Relaxed point defects in Rb4SiS4 (P42/nmc)

Each is one defect in a periodic cell, named by the atoms that it adds and removes. Nearby atoms may have rearranged, and its site needn't be the most stable one. Unless it was free, the lattice is the bulk crystal's, which may come from another functional.

One S vacancy (Rb24S23Si6, charge +2), relaxed in r2SCAN+rVV10:
53
Lattice="0 9.0065 6.8683 9.0065 0 6.8683 9.0065 9.0065 -6.8683" pbc="T T T"
S 8.551 11.287 -2.917
Rb 11.256 9.264 -2.671
Si 6.777 11.268 -1.719
Rb 4.858 6.854 -0.803
Rb 8.741 6.728 -0.709
S 15.754 9.449 -0.581
Rb 8.707 15.727 -0.581
S 6.579 4.015 -0.518
S 6.805 9.491 -0.528
S 11.237 8.548 0.556
S 11.283 13.962 0.578
Rb 13.282 11.244 0.684
Rb 9.27 11.288 0.735
Rb 4.279 2.094 0.81
Si 11.253 6.766 1.724
Si 11.259 15.748 1.756
Rb 6.899 4.745 2.721
S 4.021 6.574 2.652
Rb 6.833 8.76 2.705
Rb 6.742 13.759 2.744
Rb 15.73 8.731 2.755
Rb 15.645 13.753 2.763
S 13.034 6.746 2.913
S 9.459 15.778 2.898
S 13.033 15.79 2.938
S 9.498 6.761 2.953
S 8.577 2.194 3.938
Rb 11.279 4.16 3.88
Rb 11.256 9.378 3.925
S 4.929 11.172 3.939
S 4.996 2.363 4.004
S 13.983 11.242 3.988
S 8.499 11.288 4.035
Rb 11.257 13.252 4.14
Rb 2.223 4.226 4.296
Rb 2.247 9.321 4.356
Si 6.803 2.256 5.152
Si 6.685 11.236 5.162
Rb 8.693 6.826 6.097
Rb 4.802 6.676 6.246
Rb 13.755 15.751 6.206
S 15.787 13.06 6.319
S 6.913 4.021 6.362
S 6.718 9.447 6.354
S 11.274 8.579 7.224
S 2.268 8.5 7.401
S 11.229 13.983 7.415
Rb 9.219 11.326 7.481
Rb 13.283 11.335 7.503
Rb 9.207 2.05 7.642
Si 11.273 7.203 8.714
S 9.511 6.589 9.519
Rb 6.71 8.731 9.674

One S vacancy (Rb24S23Si6, charge -2), relaxed in r2SCAN+rVV10:
53
Lattice="0 9.0065 6.8683 9.0065 0 6.8683 9.0065 9.0065 -6.8683" pbc="T T T"
S 8.555 11.256 -2.903
Rb 11.267 9.277 -2.755
Rb 8.733 6.763 -0.692
Rb 8.757 15.739 -0.741
Rb 4.698 6.793 -0.636
S 6.708 4.059 -0.52
S 6.742 9.463 -0.523
S 15.756 9.454 -0.495
S 11.259 8.561 0.526
S 11.26 13.939 0.576
Rb 4.238 2.18 0.689
Rb 9.257 11.247 0.693
Rb 13.252 11.259 0.697
Si 11.255 6.782 1.721
Si 11.262 15.752 1.711
Rb 6.747 13.776 2.75
Rb 6.778 4.757 2.776
S 4.086 6.695 2.848
Rb 6.726 8.745 2.754
Rb 15.743 8.739 2.774
Rb 15.759 13.769 2.752
S 9.458 6.776 2.894
S 13.047 6.771 2.906
S 9.465 15.778 2.887
S 13.056 15.777 2.891
S 8.584 2.223 4.01
S 4.967 2.256 3.97
Rb 2.264 9.157 3.986
S 4.947 11.253 3.993
S 8.551 11.282 3.972
S 13.952 11.264 3.963
Rb 11.255 4.231 4.082
Rb 2.247 4.309 4.148
Rb 11.26 13.266 4.139
Rb 11.251 9.275 4.17
Si 15.755 11.262 5.149
Si 6.767 2.239 5.167
Si 6.753 11.267 5.16
Rb 4.779 6.728 6.141
Rb 8.814 6.79 6.223
Rb 13.765 15.768 6.164
S 6.771 9.467 6.347
S 15.763 13.064 6.338
S 6.795 4.034 6.358
S 2.257 8.489 7.338
S 11.254 8.701 7.445
S 11.261 13.992 7.416
Rb 9.29 2.192 7.557
Rb 9.248 11.308 7.583
Rb 13.264 11.288 7.572
Si 11.265 6.647 8.398
Rb 6.797 8.741 9.623
S 9.432 6.697 9.701

One S vacancy (Rb24S23Si6, charge +1, atomic moments summing to 0.4 μB), relaxed in r2SCAN+rVV10:
53
Lattice="0 9.0065 6.8683 9.0065 0 6.8683 9.0065 9.0065 -6.8683" pbc="T T T"
S 8.558 11.27 -2.917
Rb 11.261 9.267 -2.685
Si 6.781 11.27 -1.723
Rb 8.732 6.731 -0.698
Rb 4.771 6.857 -0.717
Rb 8.739 15.738 -0.674
S 6.612 4.038 -0.526
S 6.798 9.487 -0.538
S 15.759 9.456 -0.545
S 11.245 8.554 0.559
S 11.28 13.959 0.58
Rb 9.269 11.275 0.732
Rb 13.28 11.259 0.691
Rb 4.254 2.135 0.773
Si 11.251 6.773 1.733
Si 11.264 15.763 1.731
S 4.047 6.616 2.75
Rb 6.773 8.747 2.721
Rb 6.742 13.77 2.748
Rb 6.834 4.753 2.75
Rb 15.74 8.734 2.762
Rb 15.706 13.772 2.755
S 9.485 6.766 2.943
S 13.033 6.753 2.921
S 9.47 15.784 2.893
S 13.038 15.793 2.923
Rb 11.259 4.166 3.95
S 4.935 11.205 3.947
S 8.566 2.202 3.961
S 4.985 2.306 4.008
S 8.502 11.289 4.014
S 13.992 11.26 3.977
Rb 2.256 9.199 4.116
Rb 11.254 9.34 4.056
Rb 11.26 13.256 4.127
Rb 2.237 4.256 4.251
Si 6.791 2.251 5.161
Si 6.696 11.254 5.159
Rb 4.793 6.7 6.176
Rb 8.748 6.843 6.169
Rb 13.766 15.76 6.201
S 6.721 9.467 6.349
S 15.792 13.057 6.325
S 6.873 4.028 6.358
S 2.268 8.501 7.357
S 11.26 8.667 7.38
S 11.241 13.995 7.413
Rb 9.218 11.321 7.515
Rb 13.279 11.315 7.519
Rb 9.251 2.112 7.598
Si 11.265 6.883 8.521
S 9.477 6.623 9.624
Rb 6.756 8.725 9.653

One S vacancy (Rb24S23Si6, charge -1, atomic moments summing to 0.5 μB), relaxed in r2SCAN+rVV10:
53
Lattice="0 9.0065 6.8683 9.0065 0 6.8683 9.0065 9.0065 -6.8683" pbc="T T T"
S 8.527 11.256 -2.865
Rb 11.272 9.305 -2.801
Rb 8.769 15.726 -0.765
Rb 8.729 6.766 -0.683
Rb 4.681 6.784 -0.614
S 6.718 4.054 -0.543
S 15.769 9.442 -0.519
S 6.726 9.471 -0.514
S 11.255 8.55 0.545
S 11.261 13.91 0.565
Rb 4.271 2.158 0.708
Rb 9.256 11.245 0.691
Rb 13.267 11.25 0.687
Si 11.255 6.777 1.744
Si 11.264 15.726 1.699
Rb 15.781 13.769 2.744
Rb 6.753 4.759 2.769
S 4.069 6.722 2.828
Rb 6.728 8.732 2.762
Rb 15.759 8.745 2.764
Rb 6.749 13.797 2.753
S 9.475 6.765 2.933
S 13.032 6.771 2.938
S 9.483 15.764 2.899
S 13.045 15.753 2.894
S 4.986 11.259 3.945
S 8.542 2.22 3.966
S 4.986 2.252 4.013
Rb 2.266 9.201 4
S 8.539 11.292 3.964
S 13.968 11.267 3.975
Rb 2.251 4.294 4.078
Rb 11.258 13.248 4.143
Rb 11.254 4.195 4.154
Rb 11.243 9.3 4.187
Si 6.751 11.271 5.142
Si 6.78 2.234 5.172
Si 15.746 11.261 5.171
Rb 4.776 6.709 6.118
Rb 8.815 6.784 6.25
Rb 13.767 15.778 6.168
S 6.781 9.471 6.309
S 6.805 4.022 6.36
S 15.75 13.054 6.351
S 2.263 8.451 7.333
S 11.257 14.007 7.418
S 11.244 8.779 7.471
Rb 9.276 2.162 7.575
Rb 9.23 11.328 7.578
Rb 13.257 11.308 7.582
Si 11.258 6.697 8.364
Rb 6.782 8.735 9.602
S 9.444 6.724 9.692

One Si vacancy (Rb24S24Si5, charge -4), relaxed in r2SCAN+rVV10:
53
Lattice="0 9.0065 6.8683 9.0065 0 6.8683 9.0065 9.0065 -6.8683" pbc="T T T"
S 8.474 11.297 -2.861
Rb 11.075 9.251 -2.802
Rb 8.811 15.576 -0.824
Rb 4.843 6.71 -0.692
S 6.778 4.063 -0.585
Rb 8.709 6.713 -0.592
S 6.752 9.451 -0.477
S 15.799 8.795 -0.274
Rb 13.7 11.236 0.012
S 2.272 5.053 0.479
S 11.242 8.539 0.537
Rb 4.061 2.249 0.614
Rb 9.349 11.229 0.617
S 11.23 13.888 0.625
Si 11.25 6.762 1.716
Si 11.182 15.684 1.789
Rb 6.764 13.834 2.677
S 4.127 6.78 2.809
Rb 6.784 8.665 2.813
Rb 15.811 8.692 2.778
Rb 15.767 13.957 2.825
S 9.474 6.768 2.896
S 13.039 6.772 2.894
S 9.436 15.601 3.046
S 12.961 15.745 2.952
Rb 6.776 4.315 3.429
S 9.215 2.213 3.702
S 4.342 2.253 3.676
S 5.034 11.309 3.874
S 8.562 11.262 3.906
Rb 2.138 4.332 4.043
Rb 11.298 9.302 4.025
S 13.949 11.236 4.015
Rb 11.304 13.172 4.122
Rb 11.35 4.313 4.17
Rb 2.438 9.205 4.252
Si 6.774 11.297 5.111
Si 15.723 11.239 5.187
Rb 13.699 15.669 6.128
Rb 8.763 6.939 6.239
Rb 4.674 6.866 6.256
S 6.716 9.538 6.29
S 15.713 12.978 6.425
S 6.756 4.666 6.632
Rb 8.836 2.246 6.915
S 11.424 8.578 7.257
S 11.24 13.982 7.403
S 2.063 8.45 7.493
Rb 9.319 11.212 7.519
Rb 13.187 11.252 7.619
Si 11.339 6.831 8.511
S 9.565 6.943 9.673
Rb 6.757 9.178 10.252

One Si vacancy (Rb24S24Si5, charge -3, atomic moments summing to 0.6 μB), relaxed in r2SCAN+rVV10:
53
Lattice="0 9.0065 6.8683 9.0065 0 6.8683 9.0065 9.0065 -6.8683" pbc="T T T"
S 8.478 11.305 -2.894
Rb 11.062 9.255 -2.789
Rb 8.815 15.564 -0.814
Rb 4.832 6.708 -0.683
S 6.769 4.053 -0.559
Rb 8.716 6.706 -0.598
S 6.765 9.45 -0.507
S 15.812 8.852 -0.356
Rb 13.683 11.234 0.114
S 2.233 5.036 0.49
S 11.259 8.532 0.537
Rb 4.072 2.264 0.632
Rb 9.344 11.231 0.635
S 11.258 13.906 0.621
Si 11.26 6.753 1.716
Si 11.191 15.705 1.783
Rb 6.77 13.808 2.69
S 4.109 6.75 2.814
Rb 6.781 8.669 2.796
Rb 15.808 8.694 2.762
Rb 15.749 13.942 2.803
S 9.481 6.752 2.895
S 13.052 6.763 2.891
S 12.976 15.784 2.942
S 9.44 15.616 3.026
Rb 6.786 4.332 3.327
S 9.164 2.198 3.78
S 4.377 2.267 3.755
S 8.562 11.249 3.937
S 5.03 11.295 3.892
Rb 11.304 9.295 4.031
S 13.959 11.242 3.992
Rb 2.11 4.333 4.053
Rb 11.306 13.182 4.113
Rb 11.362 4.301 4.168
Rb 2.452 9.198 4.243
Si 6.77 11.288 5.132
Si 15.732 11.242 5.168
Rb 13.711 15.656 6.131
Rb 4.671 6.896 6.247
Rb 8.758 6.951 6.226
S 6.707 9.534 6.324
S 15.726 12.981 6.407
S 6.739 4.634 6.551
Rb 8.853 2.274 7.016
S 11.408 8.573 7.277
S 11.249 13.969 7.407
S 2.059 8.479 7.489
Rb 9.319 11.214 7.532
Rb 13.212 11.245 7.607
Si 11.318 6.82 8.519
S 9.537 6.944 9.679
Rb 6.738 9.162 10.145

One interstitial S atom (Rb24S25Si6, charge -2), relaxed in r2SCAN+rVV10:
55
Lattice="0 9.0065 6.8683 9.0065 0 6.8683 9.0065 9.0065 -6.8683" pbc="T T T"
S 8.508 11.437 -3.074
Rb 11.126 9.295 -2.724
Rb 9.015 6.635 -0.939
Rb 4.384 6.769 -0.944
S 6.77 3.927 -0.671
S 6.751 9.611 -0.749
Rb 8.772 15.811 -0.7
S 15.755 9.46 -0.478
S 11.304 13.982 0.541
S 11.24 8.509 0.574
Rb 4.333 2.374 0.702
S 2.172 4.96 0.675
S 6.703 6.751 0.729
Rb 9.176 11.15 0.681
Rb 13.196 11.213 0.68
Si 11.269 15.802 1.667
Si 11.359 6.721 1.772
S 13.289 6.759 2.683
Rb 15.69 13.884 2.664
S 9.422 15.822 2.714
Rb 15.78 8.809 2.85
Rb 6.825 13.702 2.817
Rb 6.735 4.772 2.884
Rb 6.841 8.598 2.944
S 12.974 15.822 2.953
S 3.779 6.742 3.204
S 9.827 6.704 3.223
S 5.017 11.104 3.889
S 13.936 11.482 3.869
S 4.91 2.19 4.042
S 8.51 2.223 4.011
S 8.639 11.119 3.952
Rb 2.2 9.328 4.122
Rb 11.182 13.291 4.124
Rb 2.161 4.216 4.179
Rb 11.447 4.156 4.155
Rb 11.433 9.294 4.182
Si 6.8 11.144 5.113
Si 15.753 11.411 5.051
Si 6.723 2.221 5.189
Rb 4.807 6.748 6.2
Rb 8.745 6.727 6.237
Rb 13.782 15.773 6.179
S 15.803 13.177 6.278
S 6.722 4.004 6.367
S 6.776 9.379 6.358
S 2.342 8.587 7.366
Rb 9.294 2.246 7.508
S 11.171 8.564 7.545
Rb 13.337 11.158 7.536
S 11.325 13.914 7.477
Rb 9.217 11.336 7.575
Si 11.167 6.765 8.727
Rb 6.693 8.774 9.591
S 9.298 6.786 9.79

One interstitial S atom (Rb24S25Si6, charge -1, atomic moments summing to 0.7 μB), relaxed in r2SCAN+rVV10:
55
Lattice="0 9.0065 6.8683 9.0065 0 6.8683 9.0065 9.0065 -6.8683" pbc="T T T"
S 8.49 11.276 -3.016
Rb 11.268 9.301 -2.748
Rb 4.596 6.947 -0.797
Rb 8.798 6.872 -0.727
S 6.719 9.53 -0.668
Rb 8.757 15.868 -0.668
S 15.683 9.432 -0.423
Rb 9.35 11.254 0.363
S 11.245 14.055 0.5
Rb 4.622 2.684 0.62
S 2.215 5.088 0.611
S 11.267 8.533 0.611
S 6.585 5.174 0.769
Rb 13.128 11.272 0.773
Si 11.241 15.808 1.729
Si 11.311 6.718 1.762
Rb 6.646 8.357 2.325
Rb 6.785 13.678 2.473
S 13.165 6.693 2.831
Rb 15.719 8.737 2.783
S 9.421 15.824 2.837
Rb 15.707 13.887 2.853
S 12.973 15.731 2.976
S 9.658 6.667 3.09
S 3.844 6.803 3.168
S 8.543 10.694 3.352
Rb 6.761 5.136 3.692
S 5.046 11.09 3.863
S 13.892 11.341 3.936
S 4.955 2.345 4.12
Rb 2.157 4.253 4.112
Rb 10.878 13.158 4.12
S 8.514 2.322 4.231
Rb 11.425 4.191 4.197
Rb 11.313 9.227 4.191
Rb 2.208 9.365 4.204
Si 6.992 11.039 4.758
Si 15.714 11.309 5.045
Si 6.702 2.249 5.358
S 7.509 12.982 5.437
S 15.794 13.105 6.196
Rb 13.746 15.751 6.171
Rb 8.767 6.837 6.289
Rb 4.806 6.886 6.32
S 6.942 9.56 6.304
S 6.696 3.956 6.668
S 11.288 13.991 7.38
S 2.339 8.633 7.478
Rb 13.245 11.31 7.505
Rb 9.349 2.274 7.582
S 11.215 8.671 7.576
Rb 8.974 11.709 7.907
Si 11.194 6.852 8.712
Rb 6.684 8.883 9.626
S 9.343 6.842 9.806

One interstitial Rb atom (Rb25S24Si6, charge +1), loosely relaxed in r2SCAN+rVV10:
55
Lattice="0 9.0065 6.8683 9.0065 0 6.8683 9.0065 9.0065 -6.8683" pbc="T T T"
S 8.53 11.271 -2.923
Rb 11.241 9.293 -2.758
Rb 4.694 6.964 -0.874
S 6.884 4.074 -0.658
Rb 8.752 6.801 -0.672
Rb 8.595 15.668 -0.729
S 15.721 9.436 -0.553
S 6.747 9.479 -0.554
S 11.283 8.556 0.452
S 11.176 13.88 0.607
Rb 9.258 11.201 0.651
Rb 13.229 11.214 0.714
Rb 4.804 4.285 1.576
Si 11.335 6.829 1.695
Si 11.162 15.718 1.689
Rb 6.767 8.753 2.693
Rb 15.824 8.772 2.693
Rb 6.799 13.775 2.705
Rb 15.712 13.786 2.742
S 13.027 15.88 2.741
S 13.16 6.826 2.794
S 3.954 6.854 2.961
S 9.643 6.936 2.994
S 9.469 15.765 2.974
Rb 7.305 4.974 3.281
S 8.567 11.25 3.86
S 13.978 11.268 3.946
S 8.566 2.226 4.029
S 4.983 2.265 3.953
S 4.988 11.208 4.014
Rb 11.397 4.288 4.069
Rb 2.181 9.323 4.059
Rb 11.307 9.38 4.127
Rb 11.263 13.28 4.147
Rb 2.095 4.288 4.245
Si 6.838 11.255 5.094
Si 15.751 11.261 5.13
Si 6.746 2.216 5.178
Rb 13.733 15.731 6.085
Rb 4.705 6.636 6.204
Rb 8.716 6.826 6.234
S 6.918 9.458 6.278
S 15.737 13.028 6.323
S 6.743 3.994 6.379
S 1.982 8.371 7.227
S 11.141 5.083 7.307
Rb 4.212 10.465 7.308
S 11.239 8.619 7.433
S 11.23 14.004 7.461
Rb 9.263 2.25 7.555
Rb 9.291 11.314 7.582
Rb 13.264 11.305 7.583
Si 11.203 6.824 8.578
Rb 6.806 8.747 9.634
S 9.428 6.769 9.752

One interstitial Si atom (Rb24S24Si7, charge +4), relaxed in r2SCAN+rVV10:
55
Lattice="0 9.0065 6.8683 9.0065 0 6.8683 9.0065 9.0065 -6.8683" pbc="T T T"
S 8.576 11.228 -2.893
Rb 11.175 9.174 -2.782
Si 6.792 11.221 -1.718
S 15.776 9.577 -0.942
Rb 4.786 6.781 -0.671
Rb 8.837 6.838 -0.653
Rb 8.718 15.587 -0.708
S 6.785 9.438 -0.543
S 6.711 3.84 0.235
Rb 3.575 2.166 0.419
S 2.225 5.004 0.474
S 11.431 8.601 0.508
S 11.279 13.891 0.506
Rb 9.34 11.214 0.644
Rb 13.356 11.265 0.775
Si 6.723 2.283 1.71
Si 2.263 6.742 1.716
Si 11.362 6.854 1.727
Si 11.16 15.658 1.705
Rb 6.743 8.956 2.629
Rb 6.748 13.663 2.657
Rb 15.739 13.675 2.73
Rb 15.807 8.672 2.791
S 12.969 15.735 2.848
S 13.13 6.736 2.925
S 9.571 6.977 2.915
S 9.413 15.588 2.924
Rb 6.84 5.435 3.004
S 4.003 6.779 2.955
S 5.175 2.295 3.193
S 8.302 2.29 3.165
Rb 11.21 4.338 4.041
S 14.027 11.232 3.963
Rb 2.226 4.219 4.105
Rb 2.116 9.224 4.083
Rb 11.431 9.296 4.141
Rb 11.345 13.22 4.131
S 4.973 11.248 4.391
S 8.436 11.247 4.374
Si 6.748 2.293 4.812
Si 6.714 11.268 5.49
S 6.766 4.033 5.911
Rb 8.788 6.891 6.218
Rb 13.799 15.676 6.171
Rb 4.669 6.806 6.258
S 15.786 12.993 6.338
S 6.716 9.704 7.129
Rb 9.853 11.297 7.216
S 2.029 8.443 7.386
S 11.321 8.545 7.44
S 11.284 14.052 7.452
Rb 13.344 11.28 7.575
Rb 9.058 2.265 7.674
S 9.469 6.687 9.731
Rb 6.718 8.155 9.939

One interstitial Si atom (Rb24S24Si7, charge +3, atomic moments summing to 0.5 μB), loosely relaxed in r2SCAN+rVV10:
55
Lattice="0 9.0065 6.8683 9.0065 0 6.8683 9.0065 9.0065 -6.8683" pbc="T T T"
S 8.577 11.233 -2.893
Rb 11.216 9.2 -2.79
Si 6.791 11.222 -1.718
S 15.767 9.562 -0.869
Rb 4.787 6.754 -0.669
Rb 8.717 15.607 -0.708
Rb 8.811 6.798 -0.647
S 6.78 9.437 -0.543
S 6.699 3.868 0.069
Rb 3.655 2.188 0.437
S 2.214 5.009 0.479
S 11.412 8.588 0.496
S 11.264 13.899 0.507
Rb 9.322 11.207 0.683
Rb 13.342 11.263 0.75
Si 6.762 2.266 1.713
Si 2.255 6.751 1.716
Si 11.356 6.843 1.72
Si 11.17 15.663 1.712
Rb 6.728 8.915 2.653
Rb 6.749 13.678 2.683
Rb 15.751 13.683 2.701
Rb 15.814 8.69 2.75
S 13.122 6.749 2.923
S 4 6.79 2.948
S 9.559 6.954 2.897
S 9.426 15.604 2.937
S 12.981 15.714 2.857
Rb 6.821 5.347 2.987
S 5.158 2.298 3.339
S 8.392 2.31 3.388
S 14.029 11.235 3.955
Rb 2.259 4.215 4.1
Rb 11.198 4.327 4.05
Rb 2.112 9.244 4.092
Rb 11.412 9.295 4.14
Rb 11.33 13.206 4.137
S 8.446 11.245 4.303
S 4.957 11.26 4.294
Si 6.764 2.298 4.87
Si 6.701 11.257 5.428
S 6.743 4.047 5.998
Rb 4.678 6.819 6.249
Rb 8.766 6.895 6.208
Rb 13.813 15.689 6.165
S 15.784 12.99 6.346
S 6.688 9.639 6.93
Rb 9.769 11.295 7.274
S 2.05 8.455 7.405
S 11.314 8.549 7.429
S 11.304 14.04 7.442
Rb 9.093 2.279 7.644
Rb 13.336 11.268 7.602
S 9.467 6.694 9.743
Rb 6.725 8.243 9.896

S in place of one Rb atom (Rb23S25Si6, charge +1), loosely relaxed in r2SCAN+rVV10:
54
Lattice="0 9.0065 6.8683 9.0065 0 6.8683 9.0065 9.0065 -6.8683" pbc="T T T"
S 8.337 11.37 -2.866
S 12.723 9.309 -2.671
Rb 8.807 7.035 -0.844
S 6.785 4.072 -0.644
Rb 4.689 6.753 -0.631
Rb 8.823 15.599 -0.634
S 15.789 9.345 -0.5
S 6.584 9.546 -0.519
Rb 4.252 2.25 0.454
S 2.16 4.827 0.481
Rb 9.243 11.297 0.555
S 11.134 8.599 0.745
Rb 13.192 11.116 0.794
S 11.915 14.248 1.07
Si 2.186 6.554 1.739
Si 11.255 16.144 1.745
Si 11.144 6.778 1.838
Rb 6.821 4.681 2.612
Rb 6.776 8.733 2.677
Rb 15.517 13.824 2.712
S 4.045 6.539 2.805
Rb 6.692 13.871 2.781
S 9.441 16.042 2.764
Rb 15.604 8.793 2.913
S 9.388 6.694 3.049
S 12.95 6.742 2.998
S 13.005 16.497 3.15
S 5.064 1.774 3.671
S 8.541 11.335 3.817
S 8.542 2.145 3.907
Rb 2.283 9.187 3.945
S 4.974 11.221 3.912
Rb 2.327 3.829 4
S 13.778 11.393 4.049
Rb 11.26 4.16 4.1
Rb 11.14 9.262 4.243
Rb 11.101 13.465 4.194
Si 6.793 11.288 5.04
Si 6.85 2.022 5.148
Si 15.593 11.357 5.199
Rb 4.813 6.889 5.922
S 6.454 3.868 6.072
Rb 8.641 6.543 6.182
S 6.867 9.491 6.211
S 15.621 13.109 6.426
Rb 13.678 15.811 6.407
S 2.31 8.632 7.161
Rb 9.311 11.327 7.402
S 11.033 8.397 7.523
S 11.128 14.05 7.451
Rb 13.095 11.286 7.579
Rb 9.208 2.126 7.751
Rb 7.244 8.601 9.304
S 9.527 6.407 9.931

S in place of one Rb atom (Rb23S25Si6, charge -1), loosely relaxed in r2SCAN+rVV10:
54
Lattice="0 9.0065 6.8683 9.0065 0 6.8683 9.0065 9.0065 -6.8683" pbc="T T T"
S 8.194 11.256 -3.103
S 9.908 10.35 -2.376
Rb 9.15 7.347 -1.089
Rb 8.761 15.638 -0.768
Rb 4.875 6.683 -0.613
S 6.76 3.965 -0.521
S 15.913 9.414 -0.547
S 6.624 9.54 -0.507
Rb 13.216 11.211 0.395
S 11.367 13.926 0.488
S 2.354 4.885 0.565
Rb 9.25 11.324 0.726
Rb 4.267 2.044 0.843
S 11.321 8.625 0.902
Si 11.266 15.794 1.574
Si 2.33 6.675 1.729
Si 11.263 6.718 1.842
S 9.387 15.754 2.589
Rb 6.876 4.715 2.695
Rb 6.864 8.679 2.741
Rb 15.584 8.672 2.666
Rb 15.618 13.859 2.683
Rb 6.787 13.718 2.797
S 12.985 15.882 2.831
S 4.137 6.708 2.879
S 13.057 6.552 3.013
S 9.517 6.643 3.069
S 8.685 2.192 3.943
S 13.855 11.309 3.897
S 5.157 2.26 3.993
Rb 2.311 9.212 4.011
S 5.022 11.149 3.976
S 8.578 11.206 4.001
Rb 11.178 13.335 4.024
Rb 2.403 4.154 4.077
Rb 11.282 9.21 4.216
Rb 11.311 4.14 4.268
Si 6.925 2.214 5.16
Si 6.787 11.19 5.182
Si 15.522 11.291 5.195
Rb 13.592 16.025 6.035
Rb 4.878 6.641 6.116
Rb 8.804 6.688 6.274
S 15.621 13.08 6.326
S 6.973 3.947 6.41
S 6.826 9.404 6.363
S 2.325 8.422 7.088
S 11.19 14.096 7.325
S 11.317 8.479 7.433
Rb 9.328 11.28 7.517
Rb 9.445 2.025 7.703
Rb 13.133 11.352 7.68
Rb 6.82 8.707 9.653
S 9.533 6.648 9.753

S in place of one Si atom (Rb24S25Si5, charge +2), relaxed in r2SCAN+rVV10:
54
Lattice="0 9.0065 6.8683 9.0065 0 6.8683 9.0065 9.0065 -6.8683" pbc="T T T"
S 8.524 11.261 -2.919
Rb 11.158 9.236 -2.705
Si 6.759 11.254 -1.701
Rb 8.743 6.73 -0.707
Rb 4.751 6.77 -0.688
Rb 8.768 15.687 -0.651
S 6.742 4.036 -0.552
S 15.742 9.61 -0.596
S 6.775 9.462 -0.544
S 2.18 4.965 0.526
S 11.259 8.525 0.512
S 11.346 13.99 0.525
Rb 4.207 2.275 0.556
Rb 9.266 11.256 0.726
Rb 13.152 11.223 0.845
Si 2.233 6.734 1.731
Si 11.258 6.756 1.717
Si 11.278 15.78 1.704
Rb 6.794 4.855 2.595
Rb 6.757 8.749 2.71
Rb 6.757 13.757 2.746
S 9.472 15.751 2.847
S 4.026 6.662 2.907
S 9.489 6.756 2.923
S 13.062 6.773 2.872
Rb 15.755 8.687 2.906
Rb 15.74 13.807 2.88
S 13.049 15.831 2.906
S 5.092 2.267 4.011
S 8.413 2.267 4.034
S 4.975 11.235 3.961
S 8.551 11.24 3.978
S 13.977 11.272 3.989
Rb 11.36 4.274 4.115
Rb 2.33 9.242 4.084
Rb 11.287 9.267 4.142
Rb 11.24 13.262 4.122
Rb 2.162 4.249 4.161
S 6.743 2.263 5.146
Si 6.76 11.255 5.136
Rb 4.756 6.842 6.14
Rb 8.78 6.859 6.138
Rb 13.736 15.655 6.185
S 6.741 3.903 6.295
S 15.788 13.039 6.343
S 6.753 9.488 6.351
S 2.238 8.558 7.375
Rb 9.328 11.263 7.397
S 11.238 13.959 7.43
S 11.27 8.541 7.457
Rb 13.262 11.255 7.556
Rb 9.332 2.24 7.678
Rb 6.767 8.688 9.494
S 9.455 6.768 9.796

Rb in place of one S atom (Rb25S23Si6, charge +1), loosely relaxed in r2SCAN+rVV10:
54
Lattice="0 9.0065 6.8683 9.0065 0 6.8683 9.0065 9.0065 -6.8683" pbc="T T T"
S 8.492 11.355 -2.988
Rb 11.106 9.332 -2.609
Rb 4.688 7.142 -0.769
Rb 8.643 6.662 -0.662
Rb 8.632 15.676 -0.719
S 6.852 9.54 -0.551
S 15.68 9.466 -0.585
S 6.558 3.938 -0.343
S 11.142 8.595 0.54
S 11.269 13.944 0.678
Rb 13.215 11.206 0.752
Rb 9.21 11.338 0.783
Rb 3.721 3.88 1.042
Si 11.208 6.841 1.74
Si 11.188 15.822 1.688
S 4.056 6.622 2.715
Rb 6.743 8.811 2.719
Rb 15.736 8.783 2.733
Rb 15.62 13.819 2.733
Rb 6.632 13.854 2.72
S 13.023 16.036 2.793
Rb 6.892 4.848 2.861
S 12.993 6.878 2.91
S 9.452 15.843 2.925
S 9.456 6.818 2.96
Rb 11.257 4.225 3.936
Rb 2.269 9.168 3.948
S 8.54 2.29 4.033
S 4.934 2.351 3.956
S 13.93 11.249 4.004
S 4.901 11.259 4.038
S 8.468 11.534 3.998
Rb 11.301 13.353 4.131
Rb 11.071 9.391 4.182
Rb 2.137 4.323 4.383
Si 15.754 11.309 5.124
Si 6.711 2.284 5.16
Si 6.702 11.275 5.177
Rb 4.717 6.634 6.019
S 6.975 9.355 6.115
Rb 8.78 6.7 6.21
Rb 13.676 15.819 6.151
S 15.724 13.092 6.305
S 6.733 4.024 6.392
S 2.028 8.428 7.16
S 11.23 14.043 7.442
Rb 9.194 2.144 7.521
S 11.179 8.781 7.513
Rb 13.259 11.329 7.54
Rb 9.22 11.368 7.545
Rb 4.635 9.833 7.994
Si 11.225 6.735 8.311
S 9.495 6.563 9.664
Rb 7.098 8.654 9.818

Rb in place of one S atom (Rb25S23Si6, charge +3), loosely relaxed in r2SCAN+rVV10:
54
Lattice="0 9.0065 6.8683 9.0065 0 6.8683 9.0065 9.0065 -6.8683" pbc="T T T"
S 8.506 11.39 -3
Rb 11.028 9.228 -2.481
Si 6.863 11.305 -1.651
Rb 4.739 7.981 -1.006
Rb 3.576 4.759 -0.829
Rb 8.638 6.657 -0.62
Rb 8.741 15.664 -0.614
S 15.859 9.413 -0.451
S 6.517 3.93 -0.285
S 7.196 9.671 -0.331
S 11.422 13.971 0.646
S 11.239 8.606 0.734
Rb 13.32 11.176 0.801
Rb 9.344 11.547 0.907
Rb 4.425 1.557 1.134
Si 11.203 6.763 1.765
Si 11.256 15.794 1.754
S 4.017 6.442 2.229
Rb 15.828 8.72 2.741
Rb 6.668 13.844 2.742
Rb 6.795 8.79 2.795
Rb 15.426 13.681 2.773
Rb 6.711 4.686 2.904
S 9.373 6.632 2.883
S 9.468 15.724 2.914
S 13.034 16.015 2.91
S 12.86 6.62 3.129
Rb 11.013 3.85 3.296
S 8.481 2.148 3.963
Rb 10.966 9.38 3.97
S 4.806 11.274 4.096
S 8.388 11.456 4.072
Rb 11.358 13.281 4.115
S 4.914 2.192 4.205
S 13.967 10.996 4.223
Rb 2.28 4.205 4.338
Rb 2.181 9.273 4.279
Si 6.621 11.259 5.248
Si 6.766 2.188 5.256
Rb 8.68 6.736 6.07
Rb 13.734 15.916 6.166
Rb 4.819 6.674 6.267
S 6.784 9.38 6.272
S 15.753 13.161 6.269
S 6.879 3.991 6.407
S 2.149 8.454 7.293
S 11.294 14.101 7.279
S 11.041 8.791 7.42
Rb 9.162 11.432 7.452
Rb 9.297 2.156 7.625
Rb 13.366 11.461 7.584
Si 11.187 7.165 8.628
S 9.509 6.345 9.414
Rb 6.893 8.602 9.769
